Crystal record: K2Au2Zr2PN3 (Fmm2)

K2Au2Zr2PN3 was modelled from RbCuTiN2 (P-4m2; itself a randomly generated crystal) by replacing 25% of the N by P in an ordered pattern, then replacing Cu by Au, then replacing Ti by Zr, then replacing Rb by K.

VASP relaxed the cell in PBEsol, with PBE PAW potentials (N, P, K_sv, Zr_sv, Au), a 520 eV cutoff, Gaussian smearing of 0.02 eV. That geometry also served for the hybrid HSE06@PBE (GPAW). A copy was also relaxed with the machine-learned potential PET-OMAD-S.

Computing times, on virtual CPUs of a shared server
Method | k-points | One run
PBEsol (VASP) | 5×5×5 | not given
HSE06@PBE (GPAW) | 3×3×3 | 6.9 min on 4 CPUs
PET-OMAD-S | n/a | under 1 s on 1 CPU
One run is the wall time to compute the 10-atom cell from scratch, at fixed geometry with those k-points, plus any analysis of its bands, orbitals and charges, which differs between methods.

A machine-learned potential finds that this structure, once disturbed, distorts and gains at least 41 meV per atom. The formation energy's elemental references include orthorhombic P.

Property | PBEsol | HSE06@PBE | PET-OMAD-S
Band gap (eV) | 0.42 | 0.95 | n/a
Formation energy (eV/atom) | −0.566 | n/a | −0.553
Volume per atom (Å³) | 23.80 | n/a | 23.82
Harmonic-mean hole mass (m_e) | 0.25 | n/a | n/a

In PBEsol the gap is direct; the valence edge is mainly P p and Au d; the conduction edge is mainly Zr d and Au p.

At 0 K, PET-OMAD-S finds it unstable, with imaginary vibration at the zone centre (down to 89i cm⁻¹).

The crystal is orthorhombic (Fmm2). Its primitive cell in POSCAR format:
K2Au2Zr2PN3
1.0
-3.5185 4.2204 0
-3.5185 -4.2204 0
3.5185 0 8.0148
P N Zr Au K
1 3 2 2 2
Direct
0.8677 0.8677 0.2353
0.5218 0.5218 0.5436
0.605 0.105 0.7101
0.105 0.605 0.7101
0.3006 0.7817 0.5823
0.7817 0.3006 0.5823
0.2044 0.2044 0.399
0.6946 0.6946 0.399
0.9617 0.9617 0.9191
0.4574 0.4574 0.9191